Relaxed surfaces of GaAlCu2O4 (P2/m)

Miller indices refer to the conventional cell with roughly a = 5.0 Å, b = 2.9 Å, c = 5.9 Å, beta = 106.4°. A slab's termination, or an adsorbate's site, needn't be the most stable one. Unless it was free, the lattice is the bulk crystal's, which may come from another functional.

A (11-1) slab (5 Al, 10 Cu, 5 Ga and 20 O atoms), relaxed in r2SCAN+rVV10:
40
Lattice="5.7986 0 0 -2.8931 5.9144 0 0 0 24.8537" pbc="T T F"
O -1.383 4.718 7.095
O 1.391 4.689 7.155
Cu -1.435 2.94 7.626
Cu 1.442 2.923 7.689
Al -0.001 5.71 7.734
Ga 2.908 5.673 7.656
O 4.309 1.109 8.004
O 1.493 1.108 8.103
O -0.034 5.432 9.556
O 2.952 5.439 9.573
Al 1.45 0.711 10.02
Ga 4.361 0.731 9.998
Cu 0.015 3.657 10.066
Cu 2.901 3.66 10.056
O 2.864 1.877 10.502
O 0.051 1.883 10.558
O 1.417 0.238 11.891
O 4.402 0.246 11.929
Al 0.012 1.419 12.427
Ga 2.911 1.419 12.427
Cu -1.435 4.376 12.427
Cu 1.464 4.376 12.427
O 1.42 2.591 12.924
O 4.405 2.599 12.963
O -0.027 0.954 14.296
O 2.958 0.96 14.352
Al 4.372 2.126 14.834
Cu 0.028 5.091 14.798
Cu 2.913 5.095 14.788
Ga 1.461 2.106 14.856
O -0.023 3.312 15.28
O 2.963 3.32 15.297
O 1.513 1.728 16.85
O 4.329 1.729 16.75
Al 2.93 3.041 17.119
Ga 0.021 3.078 17.197
Cu -1.435 5.812 17.227
Cu 1.487 5.829 17.165
O 1.538 4.062 17.699
O -1.487 4.033 17.759

A (100) slab (3 Al, 6 Cu, 3 Ga and 12 O atoms), relaxed in r2SCAN+rVV10 with the first 8 atoms held:
24
Lattice="2.8935 0 0 0 5.9143 0 0 0 27.2417" pbc="T T F"
O 0 5.459 11.89
Al 1.447 0.71 12.369
Cu 0 3.668 12.369
O 0 1.877 12.849
O 1.447 0.221 14.207
Ga 0 1.421 14.779
Cu 1.447 4.378 14.779
O 1.447 2.621 15.352
O 0 4.009 7.096
Cu 0 2.218 7.573
Al 1.447 4.977 7.634
O 0 0.381 7.93
O 1.447 4.715 9.456
Ga 0 0.02 9.944
Cu 1.447 2.956 10.004
O 1.447 1.194 10.523
O 0 0.977 16.724
Al 1.447 2.128 17.201
Cu 0 5.1 17.16
O 0 3.306 17.615
O 1.447 1.711 19.102
Ga 0 3.053 19.531
Cu 1.447 5.815 19.544
O 1.447 4.066 20.152

A (11-3) slab (7 Al, 14 Cu, 7 Ga and 28 O atoms), relaxed in r2SCAN+rVV10:
56
Lattice="5.7986 0 0 0.0179 8.7699 0 0 0 24.3323" pbc="T T F"
O 1.419 4.888 7.063
O 4.404 4.947 7.137
Ga 2.924 3.74 7.4
O 1.403 2.475 7.507
O 4.411 2.48 7.455
Al 5.795 3.76 7.476
Cu 0.131 8.657 7.72
Cu 2.806 8.651 7.724
O 5.777 7.001 8.63
O 2.957 7.032 8.685
Ga 1.472 5.735 8.796
Al 4.36 5.725 8.831
Cu 4.356 1.382 8.9
Cu 1.452 1.441 8.988
O 2.953 4.492 9.223
O 5.772 4.469 9.214
O 4.314 0.154 10.298
O 1.497 0.189 10.358
Ga 0.022 7.608 10.529
Al 2.922 7.62 10.532
Cu 0.02 3.315 10.63
Cu 2.906 3.314 10.616
O 1.514 6.391 10.749
O 4.327 6.366 10.722
O 0.053 2.08 11.993
O 2.872 2.051 11.953
Al 1.461 0.791 12.166
Ga 4.36 0.791 12.166
Cu 1.47 5.176 12.166
Cu 4.369 5.176 12.166
O 2.887 8.272 12.339
O 0.068 8.301 12.379
O 1.426 3.961 13.583
O 4.412 3.986 13.61
Cu 0.034 7.038 13.716
Cu 2.92 7.038 13.703
Al 0.018 2.732 13.8
Ga 2.918 2.744 13.803
O 1.425 1.394 13.975
O 4.407 1.429 14.034
O 2.967 5.884 15.118
O 5.786 5.861 15.109
Cu 1.47 0.141 15.345
Cu 4.365 0.201 15.432
Ga 1.468 4.618 15.537
Al 4.378 4.628 15.501
O 5.781 3.32 15.648
O 2.962 3.351 15.702
Cu 0.134 1.702 16.608
Cu 2.809 1.695 16.613
O 1.537 7.877 16.825
Ga 0.016 6.612 16.932
Al 2.944 6.593 16.856
O 4.328 7.873 16.878
O 4.335 5.406 17.196
O 1.521 5.465 17.27

A (11-2) slab (12 Al, 24 Cu, 12 Ga and 48 O atoms), relaxed in r2SCAN+rVV10:
96
Lattice="5.7986 0 0 -2.8753 14.0937 0 0 0 26.2516" pbc="T T F"
Cu -1.309 11.6 7.637
Cu 1.348 11.597 7.641
O 0.056 0.155 7.921
O 1.53 7.296 7.938
O 2.848 0.137 7.979
O 4.297 7.289 8
O 2.862 2.587 8.096
O -1.468 9.758 8.06
Al 1.44 1.399 8.24
Ga 4.368 1.401 8.161
O 0.05 2.629 8.185
Ga 0.019 8.356 8.177
Al 2.909 8.431 8.232
O 1.507 9.789 8.155
Cu 1.475 5.814 9.057
Cu 4.352 5.82 9.114
Cu 2.926 12.848 9.067
Cu 0.021 12.889 9.178
Al 0.006 2.989 10.026
Ga 2.916 3.016 9.987
O 1.418 1.672 10.089
O 4.397 1.692 10.103
O 1.419 4.276 10.104
O 0.065 8.769 10.073
O 2.876 8.758 10.055
Ga -1.422 10.021 10.096
Al 1.468 10.022 10.115
O 2.883 11.323 10.15
O 4.405 4.294 10.166
O 0.067 11.342 10.225
Cu 0.016 7.246 11.139
Cu 2.923 7.245 11.144
Cu 1.467 0.225 11.191
Cu 4.346 0.227 11.179
O -0.025 3.179 11.985
O 2.956 3.199 12.013
O 1.437 10.209 12.017
Ga 1.468 4.463 12.086
Al 4.365 4.461 12.096
O -1.38 10.226 12.054
Al 0.029 11.499 12.135
Ga 2.929 11.499 12.123
O -0.024 5.74 12.19
O 2.961 5.764 12.233
O -1.376 12.799 12.227
O 1.438 12.779 12.183
Cu 0.013 1.709 13.117
Cu 2.915 1.711 13.114
Cu -1.424 8.702 13.137
Cu 1.478 8.704 13.134
O 4.328 4.649 14.019
O -0.008 11.708 14.024
O 1.515 4.673 14.062
O 2.976 11.728 14.069
Al -1.414 13.008 14.116
Ga 1.485 13.007 14.128
O 0.053 0.204 14.235
O 2.871 0.186 14.197
Ga 0.022 5.95 14.166
Al 2.924 5.951 14.156
O -1.465 7.214 14.238
O 1.516 7.234 14.267
Cu 1.475 3.167 15.112
Cu 4.366 3.168 15.107
Cu 0.024 10.188 15.061
Cu 2.943 10.185 15.073
O -1.451 13.164 16.026
Al 0.022 0.391 16.137
O 0.072 6.137 16.148
O 2.884 6.119 16.086
O 2.893 8.721 16.149
O 1.531 13.184 16.102
Ga 2.912 0.392 16.155
O 1.425 1.644 16.179
O 4.413 1.655 16.197
Al 1.485 7.424 16.225
O 0.073 8.741 16.163
Ga -1.425 7.397 16.265
Cu 2.937 4.592 17.137
Cu -1.405 11.618 17.074
Cu 0.015 4.599 17.195
Cu 1.488 11.659 17.184
Al 4.38 1.982 18.019
Al 0.051 9.013 18.012
O -0.017 0.624 18.096
Ga 1.471 2.057 18.075
O 1.44 7.784 18.067
Ga 2.921 9.012 18.091
O 2.959 0.654 18.191
O -1.372 7.826 18.155
O -0.039 3.116 18.314
O 2.992 3.123 18.252
O -1.357 10.275 18.273
O 1.435 10.258 18.331
Cu -0.076 12.907 18.614
Cu 3.066 12.91 18.61

A (102) slab (10 Al, 20 Cu, 10 Ga and 40 O atoms), relaxed in r2SCAN+rVV10 with the first 28 atoms held:
80
Lattice="5.7869 0 0 0 13.0232 0 0 0 25.1348" pbc="T T F"
Cu 0 4.25 10.907
Cu 2.893 4.25 10.907
Al 1.447 10.762 10.907
Al 4.34 10.762 10.907
O 0 9.623 11.448
O 2.893 9.623 11.448
O 1.447 1.231 11.498
O 4.34 1.231 11.498
Ga 0 0 12.002
Ga 2.893 0 12.002
Cu 1.447 6.512 12.002
Cu 4.34 6.512 12.002
O 1.447 11.793 12.505
O 4.34 11.793 12.505
O 0 3.4 12.555
O 2.893 3.4 12.555
Al 1.447 2.262 13.096
Al 4.34 2.262 13.096
Cu 0 8.773 13.096
Cu 2.893 8.773 13.096
O 0 1.123 13.637
O 2.893 1.123 13.637
O 1.447 5.754 13.687
O 4.34 5.754 13.687
Ga 0 4.523 14.19
Ga 2.893 4.523 14.19
Cu 1.447 11.035 14.19
Cu 4.34 11.035 14.19
O 5.761 12.102 6.974
O 1.456 4.881 7.174
Cu 4.575 10.928 7.802
Cu 1.208 10.983 7.814
O 4.352 2.822 7.88
Ga 0.149 3.724 7.913
Ga 2.777 3.739 7.911
O 1.473 2.426 8.086
O 2.932 7.288 8.181
O 5.758 7.296 8.183
Al 1.451 6.295 8.563
Cu 2.981 12.711 8.666
Cu 5.724 12.85 8.702
Al 4.346 6.372 8.876
O 2.987 5.056 9.238
O 5.708 5.053 9.231
O 1.467 9.774 9.263
O 4.321 9.756 9.27
Cu 4.349 1.898 9.687
Ga 0.022 8.517 9.722
Ga 2.877 8.516 9.718
Cu 1.461 1.752 9.761
O 1.449 7.259 10.299
O 4.345 7.348 10.389
O 2.89 11.914 10.396
O 5.784 11.942 10.408
O 1.452 3.284 14.67
O 4.343 3.254 14.657
O 5.782 7.876 14.685
O 2.891 7.934 14.752
Cu 2.884 0.553 15.349
Al 1.466 6.796 15.344
Al 4.313 6.8 15.336
Cu 5.774 0.371 15.442
O 2.87 5.635 15.861
O 0.021 5.652 15.852
O 1.381 10.326 15.901
O 4.39 10.327 15.905
Ga 5.781 8.953 16.238
Cu 4.412 2.499 16.42
Cu 1.336 2.644 16.463
Ga 2.889 9.002 16.621
O 1.411 7.906 16.894
O 4.366 7.897 16.892
O 2.872 12.787 16.959
Al 1.594 11.57 17.174
Al 4.165 11.58 17.174
Cu 3.136 4.395 17.271
Cu 5.545 4.456 17.288
O 5.775 12.294 17.265
O 2.884 10.537 17.96
O 4.366 3.273 18.122

A (11-2) slab (6 Al, 12 Cu, 6 Ga and 24 O atoms), relaxed in r2SCAN+rVV10 with the first 18 atoms held:
48
Lattice="5.7986 0 0 1.4617 7.0468 0 0 0 26.2516" pbc="T T F"
Cu 1.458 0.195 11.107
Cu 4.358 0.195 11.107
O 5.773 3.161 12.007
O 2.959 3.185 12.051
Ga 1.467 4.463 12.116
Al 4.367 4.463 12.116
O 5.774 5.74 12.182
O 2.96 5.764 12.226
Cu 2.914 1.683 13.126
Cu 5.813 1.683 13.126
O 4.329 4.649 14.026
O 1.515 4.673 14.07
Al 2.923 5.95 14.135
Ga 5.822 5.95 14.135
O 0.055 0.205 14.244
O 2.869 0.181 14.201
Cu 1.47 3.171 15.144
Cu 4.369 3.171 15.144
Cu 5.793 4.535 7.666
O 5.844 0.249 7.939
O 2.835 0.161 7.974
O 2.869 2.634 8.095
Al 1.467 1.395 8.226
Ga 4.324 1.359 8.166
O 5.853 2.726 8.154
Cu 1.475 5.839 9.075
Cu 4.338 5.801 9.117
Ga 2.915 3.016 10.009
O 1.404 1.699 10.058
O 4.409 1.712 10.078
Al 5.807 2.973 10.103
O 1.423 4.288 10.133
O 4.403 4.293 10.198
O 2.883 6.111 16.065
O 5.872 6.137 16.112
Ga 2.909 0.383 16.169
Al 5.821 0.369 16.218
O 1.435 1.655 16.176
O 4.395 1.665 16.192
Cu 2.919 4.58 17.139
Cu 5.828 4.604 17.169
Al 4.394 1.964 18.025
O 5.782 0.705 18.082
Ga 1.427 2 18.099
O 2.962 0.671 18.196
O 2.965 3.124 18.256
O 5.74 3.195 18.326
Cu 4.379 5.88 18.592

A (201) slab (12 Al, 24 Cu, 12 Ga and 48 O atoms), relaxed in r2SCAN+rVV10:
96
Lattice="5.7869 0 0 0 14.0991 0 0 0 26.2715" pbc="T T F"
Cu 4.349 3.063 7.66
Cu 2.871 10.05 7.672
O 1.455 12.735 7.904
O 4.338 12.816 7.923
O 5.783 5.744 8
O 2.896 5.814 8.015
O 0.001 8.158 8.11
O 2.894 8.214 8.074
O 1.445 1.187 8.175
O 4.342 1.251 8.162
Al 1.42 6.918 8.226
Al 4.368 6.92 8.232
Ga 0.027 13.983 8.186
Ga 2.87 13.988 8.191
Cu 0.028 4.295 9.096
Cu 2.875 4.328 9.091
Cu 1.447 11.37 9.101
Cu 4.33 11.399 9.091
Al 1.448 1.5 10.035
Ga 5.786 8.587 10.003
O 2.907 0.242 10.116
O 5.775 0.237 10.112
Al 4.341 1.482 10.095
O 0.005 2.757 10.135
O 2.891 2.769 10.122
O 1.457 7.23 10.057
O 4.331 7.234 10.061
Ga 2.894 8.539 10.109
O 1.448 9.886 10.212
O 4.337 9.897 10.198
Cu 1.451 5.785 11.186
Cu 4.337 5.791 11.196
Cu 2.9 12.834 11.176
Cu 5.781 12.83 11.169
O 1.449 1.664 11.979
O 4.34 1.668 11.997
O 5.785 8.782 12.043
Ga 0.004 2.974 12.122
Ga 2.891 2.977 12.113
O 2.895 8.78 12.074
Al 1.441 10.029 12.121
Al 4.346 10.031 12.114
O 0 11.293 12.179
O 2.894 11.288 12.177
O 1.448 4.299 12.26
O 4.34 4.296 12.259
Cu 1.448 0.203 13.125
Cu 4.341 0.205 13.147
Cu 0 7.255 13.116
Cu 2.893 7.252 13.155
O 1.446 10.211 14.013
O 4.342 10.208 14.011
O 0.001 3.219 14.095
O 2.893 3.215 14.092
Ga 2.898 11.533 14.15
Al 1.452 4.476 14.157
Al 4.334 4.478 14.151
O 0.001 5.727 14.197
O 2.891 5.725 14.228
Ga 5.784 11.531 14.159
O 1.446 12.84 14.274
O 4.342 12.843 14.293
Cu 0.006 1.673 15.096
Cu 2.888 1.678 15.102
Cu 1.443 8.717 15.076
Cu 4.344 8.723 15.085
O 1.444 4.611 16.074
O 4.342 4.621 16.06
O 5.785 11.739 16.149
O 2.899 11.751 16.137
O 0.014 0.166 16.156
O 2.881 0.172 16.16
Ga 0.001 5.969 16.162
O 1.437 7.274 16.211
O 4.35 7.278 16.214
Al 1.448 13.026 16.176
Al 4.342 13.007 16.237
Ga 2.892 5.921 16.268
Cu 1.437 3.109 17.181
Cu 4.341 3.138 17.171
Cu 2.922 10.213 17.176
Cu 5.769 10.18 17.181
Al 1.474 7.588 18.04
Al 4.313 7.59 18.045
Ga 2.921 0.525 18.086
Ga 5.763 0.519 18.081
O 1.448 13.256 18.109
O 4.339 13.321 18.096
O 0.001 6.293 18.197
O 2.895 6.35 18.162
O 1.445 1.691 18.349
O 0.003 8.693 18.256
O 2.89 8.764 18.271
O 4.349 1.773 18.367
Cu 5.765 4.458 18.599
Cu 1.455 11.445 18.612

A (11-4) slab (16 Al, 32 Cu, 16 Ga and 64 O atoms), relaxed in r2SCAN+rVV10 with the first 48 atoms held:
128
Lattice="10.8982 0 0 1.5174 11.4976 0 0 0 24.6411" pbc="T T F"
Ga 4.609 2.304 10.603
Al 4.989 5.179 10.603
Ga 5.368 8.053 10.603
Al 5.747 10.928 10.603
O 3.215 0.984 11.02
O 3.568 3.948 10.988
O 3.974 6.732 11.02
O 4.326 9.697 10.988
Cu 10.831 0.006 11.262
Cu 11.211 2.88 11.262
Cu 11.59 5.755 11.262
Cu 11.969 8.629 11.262
O 7.956 1.813 11.535
O 8.308 4.777 11.503
O 8.714 7.562 11.535
O 9.067 10.526 11.503
Al 6.535 0.582 11.92
Ga 6.914 3.457 11.92
Al 7.293 6.331 11.92
Ga 7.673 9.205 11.92
O 5.52 2.136 12.336
O 5.872 5.1 12.305
O 6.279 7.885 12.336
O 6.631 10.849 12.305
Cu 2.238 1.158 12.578
Cu 2.617 4.033 12.578
Cu 2.996 6.907 12.578
Cu 3.376 9.781 12.578
O 9.854 0.181 12.82
O 10.612 5.929 12.82
O 10.26 2.965 12.851
O 11.019 8.714 12.851
Al 8.839 1.734 13.236
Ga 9.218 4.609 13.236
Al 9.598 7.483 13.236
Ga 9.977 10.357 13.236
O 7.418 0.504 13.621
O 8.177 6.252 13.621
O 7.824 3.288 13.653
O 8.583 9.037 13.653
Cu 4.542 2.31 13.895
Cu 4.922 5.185 13.895
Cu 5.301 8.059 13.895
Cu 5.68 10.934 13.895
O 1.26 1.333 14.136
O 2.019 7.082 14.136
O 1.667 4.117 14.168
O 2.425 9.866 14.168
O 6.54 3.513 6.969
O 7.299 9.262 6.969
O 1.205 1.344 7.58
Cu 5.17 2.49 7.637
O 1.964 7.093 7.58
Cu 5.929 8.239 7.637
O 1.644 4.126 7.651
Cu 5.516 4.866 7.667
O 2.403 9.875 7.651
Cu 6.274 10.615 7.667
Ga 10.824 -0.001 8.078
Al 11.236 2.892 8.149
Ga 11.583 5.748 8.078
Al 11.995 8.641 8.149
O 10.17 4.434 8.349
O 10.929 10.183 8.349
O 9.81 1.662 8.394
O 10.569 7.411 8.394
Cu 6.753 0.625 8.677
Cu 7.374 3.336 8.661
Cu 7.512 6.374 8.677
Cu 8.133 9.085 8.661
O 3.716 2.446 8.829
O 4.474 8.194 8.829
O 4.135 5.278 8.876
O 4.894 11.027 8.876
Ga 2.3 1.145 9.15
Ga 3.059 6.894 9.15
Al 2.665 4.033 9.21
Al 3.423 9.782 9.21
O 1.311 2.786 9.757
O 1.705 5.582 9.77
O 2.07 8.535 9.757
O 2.464 11.331 9.77
Cu 8.851 1.735 9.908
Cu 9.209 4.619 9.87
Cu 9.609 7.483 9.908
Cu 9.968 10.368 9.87
O 5.659 0.658 10.244
O 6.035 3.614 10.207
O 6.418 6.407 10.244
O 6.794 9.363 10.207
Al 11.149 2.894 14.631
Ga 11.528 5.745 14.637
Al 11.908 8.642 14.631
Ga 12.287 11.494 14.637
O 9.712 1.654 14.95
O 10.471 7.403 14.95
O 10.107 4.442 15.005
O 10.865 10.191 15.005
Cu 6.237 0.649 15.136
Cu 6.996 6.398 15.136
Cu 6.867 3.451 15.245
Cu 7.626 9.2 15.245
O 3.617 2.42 15.497
O 4.042 5.333 15.516
O 4.375 8.169 15.497
O 4.8 11.081 15.516
Ga 2.094 1.184 15.815
Ga 2.853 6.932 15.815
Al 2.47 4.029 16.041
Al 3.229 9.778 16.041
Cu 8.256 1.58 16.169
Cu 8.666 4.918 16.168
Cu 9.015 7.329 16.169
Cu 9.425 10.666 16.168
O 1.181 2.773 16.271
O 1.616 5.61 16.315
O 1.94 8.522 16.271
O 2.375 11.359 16.315
O 6.048 3.627 16.883
O 6.807 9.375 16.883
Ga 4.621 2.407 17.134
Al 4.911 5.012 17.071
Ga 5.38 8.156 17.134
Al 5.67 10.761 17.071
O 3.587 3.918 17.595
O 4.346 9.667 17.595
O 4.632 0.756 17.758
O 5.391 6.504 17.758

A (013) slab (7 Al, 14 Cu, 7 Ga and 28 O atoms), relaxed in r2SCAN+rVV10 with the first 20 atoms held:
56
Lattice="5.0251 0 0 -1.6724 10.3697 0 0 0 25.2517" pbc="T T F"
Cu 4.189 2.763 11.027
O -0.784 6.195 10.991
Ga 3.353 7.948 11.027
O 2.464 9.7 11.064
Cu 1.676 1.552 11.819
O 1.63 4.988 11.787
Al 0.84 6.737 11.819
O 0.051 8.485 11.85
Cu 4.189 0.341 12.61
O 4.241 3.773 12.574
Ga 3.353 5.526 12.61
O 2.464 7.278 12.647
O 1.63 2.566 13.37
Al 0.84 4.314 13.402
O 0.051 6.063 13.433
Cu 0.004 9.499 13.402
O 4.241 1.351 14.156
Ga 3.353 3.103 14.193
O 2.464 4.856 14.23
Cu 2.517 8.288 14.193
O -0.35 4.216 7.744
O 0.902 0.842 7.815
Cu 1.39 5.108 8.042
Ga 0.205 2.551 8.144
Cu 0.266 7.146 8.444
Cu 2.783 6.944 8.543
O 1.565 9.876 8.64
Al 2.438 1.159 8.84
O 1.937 2.938 8.757
O -0.82 8.548 9.341
Ga 3.304 10.288 9.252
Cu -0.801 5.093 9.376
O 4.111 1.757 9.461
O 1.613 7.44 10.163
O 1.626 0.48 10.328
Cu 1.848 3.943 10.291
Al 0.845 9.197 10.261
O 1.672 0.17 14.938
Cu -0.032 7.099 14.932
O 0.091 3.649 14.988
Al 0.825 1.852 15.078
Cu 2.174 5.906 15.705
O 2.545 9.288 15.708
Ga 3.327 0.737 15.94
O 2.483 2.546 15.901
Cu 0.094 4.721 16.493
O -0.179 7.998 16.5
O 0.021 1.18 16.614
Al -0.919 9.853 16.734
Cu 2.975 3.992 17.118
O 2.041 6.818 17.264
Ga 1.599 8.645 17.274
O 0.721 10.257 17.43
Al 3.743 7.135 17.67
O -0.866 5.415 17.886
O 3.296 8.824 18.181

A (101) slab (4 Al, 8 Cu, 4 Ga and 16 O atoms), relaxed in r2SCAN+rVV10 with the first 14 atoms held:
32
Lattice="2.8935 0 0 0 8.7772 0 0 0 25.928" pbc="T T F"
Ga 0 0 10.499
Cu 0 4.389 10.499
O 1.447 7.46 10.679
O 0 3.155 11.883
Al 1.447 1.917 12.123
Cu 1.447 6.306 12.123
O 0 0.68 12.362
O 1.447 5.152 13.566
Ga 0 3.835 13.746
Cu 0 8.223 13.746
O 1.447 2.517 13.927
O 0 6.989 15.131
Cu 1.447 1.363 15.37
Al 1.447 5.752 15.37
O 1.447 6.111 7.071
Ga 0 4.893 7.35
O 1.447 3.574 7.384
Cu 0 0.979 7.682
O 0 8.108 8.601
Al 1.447 6.851 8.797
Cu 1.447 2.55 8.885
O 0 5.645 9.177
O 1.447 1.347 10.313
O 0 4.482 15.613
O 1.447 0.173 16.74
Cu 0 3.197 16.976
Ga 0 7.644 17.108
O 1.447 6.317 17.212
Cu 1.447 4.708 18.207
O 0 2.099 18.422
Al 1.447 0.855 18.475
O 0 8.506 18.846
